Relaxed structures: I4/mcm W5Si3(101) on Ibam SiS2(100)

2 cells of W5Si3(101) on 2 of SiS2(100), with [010] along [010]; the film is strained by +2.4% and −1.1% in the plane and −0.4% along its normal. The learned potential PET-MAD placed the film on the substrate, for up to three pairs of terminations. DFT then relaxed up to 6 Å on each side of the interface, with the rest of the substrate held and the rest of the film rigid, and the same atoms of each slab alone.

The interface (56 S, 64 Si and 60 W atoms), relaxed in r2SCAN+rVV10:
180
Lattice="0 9.4937 0 -11.0491 0 0 0 0 46.08" pbc="T T F"
S -11.033 1.127 6.742
S -5.508 1.127 6.742
S -8.27 8.351 6.733
S -2.745 8.351 6.733
Si -9.651 9.482 7.9
Si -6.888 9.481 7.901
Si -4.126 9.482 7.9
Si -1.364 9.481 7.901
S -11.031 8.331 9.047
S -5.506 8.331 9.047
S -8.269 1.13 9.055
S -2.745 1.13 9.055
S -11.04 3.623 9.597
S -5.515 3.623 9.597
S -8.278 5.868 9.604
S -2.753 5.868 9.604
Si -9.659 4.743 10.773
Si -6.897 4.742 10.773
Si -4.135 4.743 10.773
Si -1.373 4.742 10.773
S -8.277 3.606 11.934
S -2.753 3.606 11.934
S -11.04 5.869 11.943
S -5.516 5.869 11.943
S -5.524 1.128 12.402
S 0 1.128 12.402
S -8.287 8.365 12.402
S -2.762 8.365 12.402
Si -9.668 0 13.569
Si -6.906 0 13.569
Si -4.143 0 13.569
Si -1.381 0 13.569
S -8.287 1.128 14.737
S -2.762 1.128 14.737
S -5.524 8.365 14.737
S 0 8.365 14.737
S -5.524 3.619 15.192
S 0 3.619 15.192
S -8.287 5.875 15.192
S -2.762 5.875 15.192
Si -9.668 4.747 16.359
Si -6.906 4.747 16.359
Si -4.143 4.747 16.359
Si -1.381 4.747 16.359
S -8.287 3.619 17.526
S -2.762 3.619 17.526
S -5.524 5.875 17.526
S 0 5.875 17.526
S -5.524 1.128 17.982
S 0 1.128 17.982
S -8.287 8.365 17.982
S -2.762 8.365 17.982
Si -9.668 0 19.149
Si -6.906 0 19.149
Si -4.143 0 19.149
Si -1.381 0 19.149
S -8.287 1.128 20.316
S -2.762 1.128 20.316
S -5.524 8.365 20.316
S 0 8.365 20.316
S -10.995 3.797 20.73
S -5.51 3.829 20.722
S -2.688 6.048 20.931
S -8.283 6.032 20.974
Si -9.626 4.772 22.044
Si -6.857 4.841 22.029
Si -4.114 4.842 21.971
Si -1.349 4.779 21.999
S -2.761 3.578 23.028
S -8.216 3.605 23.128
S -10.992 1.184 23.235
S -5.46 5.878 23.258
S -11.028 5.701 23.364
S -7.931 8.685 23.489
S -2.972 8.712 23.675
S -5.504 1.666 23.856
Si -9.599 0.043 24.372
Si -1.379 0.249 24.532
Si -6.779 0.363 25.015
Si -4.191 0.438 25.087
S -11.012 8.327 25.461
S -2.415 1.685 25.774
S -8.678 1.299 25.892
S -6.827 6.965 26.347
W -5.51 9.039 26.968
W -10.989 4.482 27.189
W -9.802 8.949 27.567
W -4.151 4.065 27.797
Si -5.442 1.904 27.864
Si -8.813 3.561 27.909
Si -3.355 8.086 27.871
W -5.257 6.422 28.035
W -10.735 1.925 28.101
W -8.423 6.053 28.142
Si -10.943 6.759 28.054
W -2.972 1.131 28.166
W -7.883 1.208 28.35
Si -1.821 3.363 28.444
W -2.29 5.827 28.447
Si -7.505 8.291 28.658
W -6.578 3.999 28.96
W -1.121 8.821 28.988
W -10.773 4.538 29.675
W -5.242 9.238 29.664
Si -9.983 0.308 30.028
Si -4.462 5.052 30.122
W -3.981 2.59 30.247
Si -6.48 1.891 30.339
W -0.93 1.899 30.321
W -6.467 6.668 30.291
W -9.524 7.348 30.291
Si -0.971 6.665 30.38
W -9.026 2.612 30.526
W -3.515 7.386 30.524
Si -2.992 0.318 30.735
Si -8.481 5.06 30.669
W -7.757 9.27 31.149
W -2.211 4.506 31.155
W -6.413 4.03 31.802
W -0.899 8.789 31.822
Si -0.091 3.485 32.211
Si -5.621 8.236 32.207
W -5.123 1.192 32.43
W -10.651 5.937 32.456
Si -7.645 1.898 32.552
W -2.118 1.895 32.553
W -7.643 6.642 32.553
Si -2.12 6.645 32.552
W -10.172 1.187 32.668
W -4.648 5.934 32.668
Si -4.159 3.491 32.909
Si -9.684 8.238 32.909
W -8.894 4.021 33.312
W -3.369 8.768 33.312
W -2.025 4.512 33.972
W -7.55 9.259 33.972
Si -1.233 0.297 34.375
Si -6.758 5.043 34.375
W -6.27 2.598 34.642
W -0.746 7.345 34.642
Si -8.811 1.895 34.718
W -3.281 1.892 34.728
W -8.805 6.639 34.728
Si -3.286 6.642 34.718
W -0.288 2.602 34.84
W -5.813 7.349 34.84
Si -5.309 0.276 35.087
Si -10.834 5.023 35.087
W -4.5 4.5 35.498
W -10.025 9.246 35.498
W -8.7 4.009 36.168
W -3.175 8.755 36.168
Si -2.355 3.496 36.535
Si -7.88 8.243 36.535
W -7.427 1.166 36.722
W -1.902 5.913 36.722
W -4.441 1.839 36.921
Si -10.017 1.91 36.883
W -9.966 6.586 36.921
Si -4.492 6.657 36.883
W -1.437 1.188 36.99
W -6.962 5.935 36.99
Si -6.433 3.501 37.299
Si -0.908 8.248 37.299
W -0.116 4.053 37.768
W -5.641 8.8 37.768
W -4.231 4.547 38.231
W -9.755 9.294 38.231
W -8.499 2.474 38.715
W -2.974 7.221 38.715
Si -3.473 0.232 38.826
Si -8.998 4.979 38.826
W -5.628 1.876 39.049
W -2.544 2.569 38.953
W -0.104 6.623 39.049
W -8.068 7.316 38.953
Si -0.045 1.839 39.173
Si -5.569 6.586 39.173
Si -7.499 0.243 39.368
Si -1.974 4.99 39.368

The strained slab of I4/mcm W5Si3(101) alone (36 Si and 60 W atoms), relaxed in r2SCAN+rVV10:
96
Lattice="0 9.4937 0 -11.0491 0 0 0 0 25.6" pbc="T T F"
W -10.781 4.507 6.735
W -5.255 9.252 6.735
Si -8.643 3.358 7.281
Si -3.118 8.1 7.282
Si -5.53 2.067 7.366
W -4.095 4.042 7.383
Si -0.004 6.816 7.367
W -9.618 8.791 7.378
Si -1.71 3.283 7.563
Si -7.234 8.034 7.571
W -10.608 1.845 7.654
W -5.084 6.59 7.654
W -3.08 1.185 7.777
W -8.601 5.934 7.779
W -7.787 1.029 7.963
W -2.26 5.772 7.961
W -6.577 4.065 8.537
W -1.054 8.812 8.537
W -10.835 4.475 9.212
W -5.314 9.222 9.211
Si -10.009 0.335 9.667
Si -4.486 5.082 9.671
W -0.976 1.964 9.802
W -4.025 2.615 9.824
W -6.501 6.711 9.802
W -9.55 7.363 9.823
Si -6.508 1.907 9.902
Si -0.983 6.653 9.9
W -9.014 2.623 10.056
W -3.489 7.369 10.055
Si -2.995 0.325 10.25
Si -8.519 5.073 10.252
W -2.248 4.506 10.71
W -7.774 9.253 10.712
W -6.426 4.061 11.368
W -0.901 8.808 11.368
Si -0.101 3.489 11.742
Si -5.625 8.236 11.742
W -5.135 1.189 11.985
W -10.66 5.936 11.984
Si -7.654 1.914 12.095
W -2.127 1.911 12.095
W -7.652 6.658 12.095
Si -2.13 6.661 12.095
W -10.181 1.203 12.211
W -4.657 5.95 12.211
Si -4.169 3.507 12.451
Si -9.693 8.254 12.451
W -8.903 4.037 12.854
W -3.378 8.784 12.854
W -2.034 4.528 13.515
W -7.559 9.275 13.515
Si -1.242 0.313 13.917
Si -6.767 5.06 13.917
W -6.28 2.614 14.184
W -0.755 7.361 14.184
Si -8.82 1.911 14.261
W -3.29 1.909 14.27
W -8.815 6.655 14.27
Si -3.296 6.658 14.261
W -0.298 2.619 14.383
W -5.822 7.365 14.383
Si -5.319 0.292 14.629
Si -10.843 5.039 14.629
W -4.51 4.516 15.04
W -10.034 9.262 15.04
W -8.709 4.025 15.71
W -3.185 8.771 15.71
Si -2.364 3.512 16.078
Si -7.889 8.259 16.078
W -7.436 1.182 16.265
W -1.912 5.929 16.265
Si -10.026 1.926 16.425
Si -4.502 6.673 16.425
W -1.446 1.204 16.533
W -4.45 1.855 16.463
W -6.971 5.951 16.533
W -9.975 6.602 16.463
Si -6.442 3.517 16.841
Si -0.917 8.264 16.841
W -0.126 4.069 17.31
W -5.65 8.816 17.31
W -4.24 4.563 17.773
W -9.764 9.31 17.773
W -8.508 2.49 18.257
W -2.984 7.237 18.257
Si -3.482 0.248 18.369
Si -9.007 4.995 18.369
W -2.553 2.585 18.495
W -8.078 7.332 18.495
W -5.637 1.892 18.591
W -0.113 6.639 18.591
Si -0.054 1.855 18.716
Si -5.578 6.602 18.716
Si -7.508 0.259 18.91
Si -1.984 5.006 18.91

The interface (56 S, 64 Si and 60 W atoms), relaxed in r2SCAN+rVV10:
180
Lattice="0 9.4937 0 -11.0491 0 0 0 0 46.08" pbc="T T F"
S -11.033 1.127 6.608
S -5.508 1.127 6.608
S -8.27 8.351 6.599
S -2.745 8.351 6.599
Si -9.651 9.482 7.766
Si -6.888 9.481 7.767
Si -4.126 9.482 7.766
Si -1.364 9.481 7.767
S -8.269 1.13 8.921
S -2.745 1.13 8.921
S -11.031 8.331 8.913
S -5.506 8.331 8.913
S -11.04 3.623 9.463
S -5.515 3.623 9.463
S -8.278 5.868 9.47
S -2.753 5.868 9.47
Si -9.659 4.743 10.64
Si -6.897 4.742 10.639
Si -4.135 4.743 10.64
Si -1.373 4.742 10.639
S -8.277 3.606 11.8
S -2.753 3.606 11.8
S -11.04 5.869 11.809
S -5.516 5.869 11.809
S -5.524 1.128 12.268
S 0 1.128 12.268
S -8.287 8.365 12.268
S -2.762 8.365 12.268
Si -9.668 0 13.436
Si -6.906 0 13.436
Si -4.143 0 13.436
Si -1.381 0 13.436
S -8.287 1.128 14.603
S -2.762 1.128 14.603
S -5.524 8.365 14.603
S 0 8.365 14.603
S -5.524 3.619 15.058
S 0 3.619 15.058
S -8.287 5.875 15.058
S -2.762 5.875 15.058
Si -9.668 4.747 16.226
Si -6.906 4.747 16.226
Si -4.143 4.747 16.226
Si -1.381 4.747 16.226
S -8.287 3.619 17.393
S -2.762 3.619 17.393
S -5.524 5.875 17.393
S 0 5.875 17.393
S -5.524 1.128 17.848
S 0 1.128 17.848
S -8.287 8.365 17.848
S -2.762 8.365 17.848
Si -9.668 0 19.015
Si -6.906 0 19.015
Si -4.143 0 19.015
Si -1.381 0 19.015
S -8.287 1.128 20.183
S -2.762 1.128 20.183
S -5.524 8.365 20.183
S 0 8.365 20.183
S -5.543 3.668 20.609
S -0.032 3.667 20.598
S -2.79 5.922 20.645
S -8.296 5.98 20.6
Si -9.691 4.821 21.732
Si -6.931 4.813 21.759
Si -4.166 4.778 21.804
Si -1.395 4.79 21.797
S -8.328 3.672 22.88
S -2.773 3.663 22.978
S -5.552 5.89 22.985
S -0.003 5.909 22.958
S -5.227 0.776 23.086
S -2.409 8.397 23.489
S -8.386 8.522 23.741
Si -6.724 0.088 24.415
Si -4.008 9.315 24.537
S -10.813 1.298 24.593
Si -1.246 9.367 25.021
S -7.584 1.785 25.422
Si -9.195 0.122 25.518
S -5.542 8.345 25.75
S -2.874 0.979 25.96
S -0.289 7.842 26.13
W -7.274 2.038 27.828
W -1.735 6.747 27.84
Si -8.585 9.293 27.863
Si -3.005 4.569 28.066
Si -6.533 6.195 28.094
Si -0.971 1.517 28.2
W -8.344 4.416 28.182
W -2.818 9.265 28.17
W -5.994 8.696 28.258
W -0.482 4.018 28.397
Si -10.311 6.158 28.405
Si -4.905 1.448 28.56
W -5.47 3.924 28.626
W -11.009 8.623 28.568
W -9.655 1.952 29.054
W -4.157 6.747 29.051
W -8.377 7.272 29.607
W -2.884 2.507 29.709
Si -7.579 3.05 30.23
Si -1.997 7.775 30.156
W -7.062 0.619 30.344
W -9.577 4.664 30.384
W -1.543 5.352 30.414
W -4.032 9.349 30.391
Si -4.019 4.638 30.49
Si -9.531 9.356 30.46
W -6.602 5.355 30.625
W -1.068 0.578 30.657
Si -0.555 3.018 30.799
Si -6.107 7.791 30.778
W -10.814 7.21 31.24
W -5.304 2.458 31.256
W -9.497 1.994 31.907
W -3.983 6.764 31.899
Si -3.148 1.451 32.251
Si -8.668 6.212 32.253
W -8.18 8.634 32.541
W -2.661 3.874 32.55
W -10.698 4.599 32.632
Si -10.712 9.339 32.648
W -5.188 9.351 32.625
Si -5.193 4.607 32.655
W -7.752 3.898 32.766
W -2.239 8.639 32.787
Si -7.229 1.455 33.01
Si -1.704 6.202 33.01
W -0.914 1.985 33.413
W -6.439 6.732 33.413
W -5.095 2.476 34.073
W -10.619 7.223 34.073
Si -9.827 3.008 34.475
Si -4.303 7.754 34.475
W -9.337 0.564 34.717
W -3.812 5.311 34.717
Si -6.359 4.605 34.813
W -0.829 4.595 34.846
W -6.354 9.342 34.846
Si -0.834 9.352 34.813
W -3.365 0.575 34.94
W -8.89 5.322 34.94
Si -2.873 3.006 35.225
Si -8.398 7.753 35.225
W -7.582 2.467 35.601
W -2.058 7.214 35.601
W -0.747 1.986 36.226
W -6.271 6.733 36.226
Si -5.445 1.464 36.635
Si -10.97 6.211 36.635
W -4.955 3.892 36.822
W -10.48 8.639 36.822
Si -7.537 4.618 36.971
Si -2.013 9.365 36.971
W -10.014 3.897 37.132
W -1.961 4.59 37.08
W -4.489 8.644 37.132
W -7.486 9.337 37.08
Si -9.5 1.465 37.209
Si -3.976 6.212 37.209
W -3.211 1.994 37.821
W -8.735 6.741 37.821
W -7.357 2.543 38.415
W -1.833 7.29 38.415
W -0.54 0.577 38.821
W -6.065 5.324 38.821
W -5.543 0.498 39.091
Si -1.233 3.028 39.09
W -0.018 5.245 39.091
Si -6.758 7.775 39.09
W -8.769 0.087 39.225
W -3.245 4.834 39.225
Si -5.03 3.022 39.384
Si -8.539 4.697 39.402
Si -10.555 7.768 39.384
Si -3.014 9.444 39.402
W -9.81 2.5 39.539
W -4.285 7.247 39.539

The strained slab of I4/mcm W5Si3(101) alone (36 Si and 60 W atoms), relaxed in r2SCAN+rVV10:
96
Lattice="0 9.4937 0 -11.0491 0 0 0 0 25.6" pbc="T T F"
W -7.165 1.952 7.045
W -1.641 6.699 7.045
Si -4.652 1.468 7.129
Si -0.981 1.497 7.145
Si -2.98 4.568 7.115
Si -10.177 6.214 7.13
Si -6.505 6.244 7.145
Si -8.505 9.315 7.115
W -8.289 4.432 7.245
W -2.764 9.178 7.245
W -0.425 4.062 7.454
W -5.95 8.809 7.453
W -5.43 3.904 7.659
W -10.955 8.651 7.659
W -9.695 1.958 8.104
W -4.17 6.705 8.104
W -2.874 2.489 8.752
W -8.398 7.236 8.753
Si -7.579 3.061 9.276
Si -2.054 7.808 9.276
W -9.601 4.698 9.381
W -4.077 9.445 9.381
W -7.097 0.606 9.463
W -1.573 5.353 9.463
Si -4.026 4.613 9.551
Si -9.551 9.36 9.551
W -1.063 0.606 9.697
W -6.587 5.353 9.697
Si -0.567 3.039 9.848
Si -6.092 7.786 9.848
W -5.318 2.461 10.32
W -10.842 7.208 10.32
W -9.51 2.023 10.943
W -3.986 6.77 10.943
Si -3.161 1.465 11.297
Si -8.685 6.212 11.297
W -2.678 3.878 11.623
W -8.202 8.625 11.623
W -10.722 4.612 11.676
Si -5.205 4.612 11.711
Si -10.73 9.359 11.711
W -5.197 9.359 11.676
W -7.777 3.914 11.825
W -2.253 8.661 11.825
Si -7.245 1.467 12.067
Si -1.721 6.213 12.067
W -0.93 1.997 12.47
W -6.455 6.744 12.47
W -5.111 2.488 13.131
W -10.636 7.235 13.131
Si -9.843 3.019 13.533
Si -4.319 7.766 13.533
W -9.353 0.576 13.775
W -3.829 5.322 13.775
Si -6.375 4.617 13.871
W -0.845 4.607 13.903
W -6.37 9.354 13.903
Si -0.851 9.364 13.871
W -3.382 0.587 13.998
W -8.906 5.333 13.998
Si -2.89 3.017 14.283
Si -8.414 7.764 14.283
W -7.599 2.478 14.658
W -2.074 7.225 14.658
W -0.763 1.998 15.284
W -6.288 6.745 15.284
Si -5.462 1.475 15.693
Si -10.986 6.222 15.693
W -4.972 3.903 15.88
W -10.496 8.65 15.88
Si -7.553 4.63 16.029
Si -2.029 9.376 16.029
W -1.978 4.602 16.137
W -7.502 9.349 16.137
W -10.03 3.909 16.189
W -4.505 8.656 16.189
Si -9.517 1.477 16.267
Si -3.992 6.224 16.267
W -3.227 2.006 16.878
W -8.752 6.753 16.878
W -7.374 2.555 17.473
W -1.849 7.302 17.473
W -0.556 0.589 17.878
W -6.081 5.336 17.878
W -5.559 0.51 18.148
Si -1.25 3.039 18.148
W -0.034 5.257 18.148
Si -6.774 7.786 18.148
W -8.786 0.099 18.283
W -3.261 4.846 18.283
Si -5.047 3.033 18.442
Si -10.571 7.78 18.442
Si -8.555 4.709 18.459
Si -3.031 9.456 18.459
W -9.826 2.512 18.596
W -4.301 7.259 18.596

The interface (56 S, 64 Si and 60 W atoms), relaxed in r2SCAN+rVV10:
180
Lattice="0 9.4937 0 -11.0491 0 0 0 0 48" pbc="T T F"
S -11.033 1.127 7.423
S -5.508 1.127 7.423
S -8.27 8.351 7.414
S -2.745 8.351 7.414
Si -9.651 9.482 8.582
Si -6.888 9.481 8.582
Si -4.126 9.482 8.582
Si -1.364 9.481 8.582
S -8.269 1.13 9.737
S -2.745 1.13 9.737
S -11.031 8.331 9.729
S -5.506 8.331 9.729
S -11.04 3.623 10.278
S -5.515 3.623 10.278
S -8.278 5.868 10.285
S -2.753 5.868 10.285
Si -9.659 4.743 11.455
Si -6.897 4.742 11.455
Si -4.135 4.743 11.455
Si -1.373 4.742 11.455
S -8.277 3.606 12.615
S -2.753 3.606 12.615
S -11.04 5.869 12.624
S -5.516 5.869 12.624
S -5.524 1.128 13.084
S 0 1.128 13.084
S -8.287 8.365 13.084
S -2.762 8.365 13.084
Si -9.668 0 14.251
Si -6.906 0 14.251
Si -4.143 0 14.251
Si -1.381 0 14.251
S -8.287 1.128 15.418
S -2.762 1.128 15.418
S -5.524 8.365 15.418
S 0 8.365 15.418
S -5.524 3.619 15.873
S 0 3.619 15.873
S -8.287 5.875 15.873
S -2.762 5.875 15.873
Si -9.668 4.747 17.041
Si -6.906 4.747 17.041
Si -4.143 4.747 17.041
Si -1.381 4.747 17.041
S -8.287 3.619 18.208
S -2.762 3.619 18.208
S -5.524 5.875 18.208
S 0 5.875 18.208
S -5.524 1.128 18.663
S 0 1.128 18.663
S -8.287 8.365 18.663
S -2.762 8.365 18.663
Si -9.668 0 19.831
Si -6.906 0 19.831
Si -4.143 0 19.831
Si -1.381 0 19.831
S -8.287 1.128 20.998
S -2.762 1.128 20.998
S -5.524 8.365 20.998
S 0 8.365 20.998
S -5.613 3.745 21.372
S -0.15 3.686 21.385
S -8.415 5.979 21.433
S -2.875 6.011 21.509
Si -9.796 4.792 22.551
Si -7.027 4.81 22.559
Si -4.268 4.835 22.622
Si -1.504 4.799 22.608
S -8.406 3.631 23.668
S -2.895 3.672 23.761
S -5.687 5.874 23.829
S -0.097 5.862 23.799
S -0.388 0.754 24.021
S -5.774 1.37 24.23
S -3.394 8.301 24.526
S -8.332 8.419 24.591
Si -1.762 9.346 25.376
Si -10.014 9.451 25.398
Si -7.284 0.553 25.509
Si -4.483 0.321 25.591
S -8.969 1.659 26.317
S -0.352 8.094 26.403
S -2.835 1.393 26.476
S -6.005 0.122 27.23
Si -3.915 3.806 28.502
Si -5.695 6.731 28.584
W -0.265 6.929 28.585
Si -9.308 8.454 28.62
W -5.609 1.987 28.694
Si -0.238 2.139 28.666
W -8.851 1.408 28.782
W -3.212 6.184 28.828
W -2.808 1.486 29.022
Si -7.919 3.738 28.976
W -8.194 6.236 29.019
Si -2.349 8.503 29.081
W -1.575 4.153 29.595
W -6.979 8.902 29.575
Si -10.293 5.158 30.015
W -0.171 9.424 30.125
W -5.768 4.637 30.206
Si -4.887 0.502 30.549
W -6.94 2.114 30.801
W -4.387 7.541 30.779
Si -1.353 2.057 30.93
W -9.943 2.792 30.853
Si -6.858 6.791 30.938
W -1.269 6.782 30.859
W -3.943 2.824 31.091
W -9.454 7.434 31.058
Si -8.956 0.425 31.23
Si -3.432 5.238 31.234
W -8.274 4.659 31.63
W -2.654 9.431 31.624
W -6.849 8.93 32.329
W -1.35 4.208 32.352
Si -6.062 3.657 32.705
Si -0.502 8.407 32.684
W -0.01 1.316 32.973
W -5.531 6.062 32.975
W -8.063 2.041 33.063
Si -2.543 2.042 33.095
Si -8.078 6.781 33.096
W -2.539 6.814 33.055
W -5.083 1.347 33.16
W -10.638 6.08 33.209
Si -10.116 3.64 33.438
Si -4.589 8.392 33.443
W -3.796 4.171 33.844
W -9.321 8.918 33.844
W -7.977 4.663 34.505
W -2.452 9.409 34.505
Si -7.184 0.447 34.907
Si -1.66 5.194 34.907
W -1.17 2.75 35.149
W -6.694 7.497 35.149
W -9.224 2.043 35.266
Si -3.698 2.041 35.267
Si -9.223 6.788 35.267
W -3.7 6.79 35.266
W -6.225 2.748 35.38
W -0.7 7.495 35.38
Si -0.204 0.452 35.597
Si -5.728 5.199 35.597
W -10.465 4.654 36.012
W -4.94 9.401 36.012
W -3.619 4.179 36.668
W -9.144 8.926 36.668
Si -8.341 3.656 37.068
Si -2.816 8.403 37.068
W -2.313 1.339 37.279
W -7.838 6.085 37.279
Si -4.86 2.041 37.424
Si -10.385 6.788 37.424
W -10.39 2.024 37.498
W -4.866 6.771 37.498
W -7.364 1.367 37.565
W -1.84 6.114 37.565
Si -1.356 3.652 37.694
Si -6.881 8.399 37.694
W -6.064 4.195 38.163
W -0.54 8.942 38.163
W -10.258 4.644 38.819
W -4.733 9.391 38.819
W -3.469 2.87 39.321
W -8.994 7.617 39.321
Si -9.519 0.616 39.511
Si -3.994 5.362 39.511
W -8.302 2.823 39.574
W -2.777 7.569 39.574
W -0.641 2.089 39.685
W -6.166 6.836 39.685
Si -5.863 1.957 39.809
Si -0.339 6.704 39.809
W -1.64 4.582 40.043
W -7.165 9.329 40.043
Si -2.654 0.592 40.118
Si -8.178 5.338 40.118
W -5.986 4.259 40.628
W -0.462 9.005 40.628

The strained slab of I4/mcm W5Si3(101) alone (36 Si and 60 W atoms), relaxed in r2SCAN+rVV10:
96
Lattice="0 9.4937 0 -11.0491 0 0 0 0 25.6" pbc="T T F"
Si -3.84 3.723 6.699
Si -9.364 8.469 6.699
Si -0.183 2.138 6.868
Si -5.708 6.885 6.868
W -5.792 2.114 6.954
W -0.267 6.86 6.954
W -8.779 1.387 7.144
W -3.254 6.134 7.144
Si -7.93 3.763 7.191
Si -2.405 8.51 7.191
W -2.735 1.531 7.326
W -8.259 6.278 7.326
W -1.554 4.171 7.859
W -7.079 8.918 7.859
W -5.749 4.643 8.303
W -0.224 9.39 8.303
Si -4.791 0.438 8.446
Si -10.316 5.184 8.446
W -6.86 2.073 9.11
W -9.915 2.802 9.101
W -1.336 6.82 9.11
W -4.39 7.548 9.101
Si -1.305 2.052 9.195
Si -6.829 6.799 9.195
W -3.935 2.754 9.322
W -9.459 7.501 9.322
Si -8.989 0.45 9.527
Si -3.464 5.197 9.527
W -8.197 4.672 9.884
W -2.672 9.419 9.884
W -1.339 4.204 10.603
W -6.863 8.951 10.603
Si -6.047 3.664 10.958
Si -0.522 8.411 10.958
W -0.006 1.317 11.231
W -5.531 6.064 11.231
Si -2.548 2.043 11.348
W -8.063 2.057 11.333
Si -8.072 6.79 11.348
W -2.538 6.804 11.333
W -5.101 1.348 11.442
W -10.625 6.095 11.442
Si -10.114 3.65 11.699
Si -4.589 8.397 11.699
W -3.799 4.176 12.103
W -9.323 8.923 12.103
W -7.98 4.667 12.764
W -2.455 9.414 12.764
Si -7.187 0.452 13.166
Si -1.663 5.199 13.166
W -1.173 2.755 13.408
W -6.697 7.502 13.408
W -9.227 2.048 13.525
Si -3.701 2.046 13.526
Si -9.225 6.793 13.526
W -3.703 6.795 13.525
W -6.228 2.753 13.639
W -0.703 7.499 13.639
Si -0.207 0.457 13.856
Si -5.731 5.204 13.856
W -10.468 4.659 14.271
W -4.943 9.406 14.271
W -3.622 4.184 14.927
W -9.147 8.931 14.927
Si -8.343 3.661 15.327
Si -2.819 8.408 15.327
W -2.316 1.343 15.538
W -7.841 6.09 15.538
Si -4.863 2.046 15.683
Si -10.388 6.792 15.683
W -7.367 1.372 15.825
W -10.393 2.029 15.757
W -1.843 6.119 15.825
W -4.869 6.776 15.757
Si -1.359 3.657 15.954
Si -6.884 8.404 15.954
W -6.067 4.2 16.422
W -0.543 8.947 16.422
W -10.26 4.649 17.078
W -4.736 9.396 17.078
W -3.472 2.875 17.58
W -8.996 7.621 17.58
Si -9.522 0.62 17.77
W -8.305 2.827 17.833
Si -3.997 5.367 17.77
W -2.78 7.574 17.833
W -0.644 2.094 17.944
W -6.169 6.841 17.944
Si -5.866 1.962 18.068
Si -0.342 6.709 18.068
W -1.643 4.587 18.303
W -7.168 9.334 18.303
Si -2.657 0.597 18.377
Si -8.181 5.343 18.377
W -5.989 4.263 18.887
W -0.465 9.01 18.887
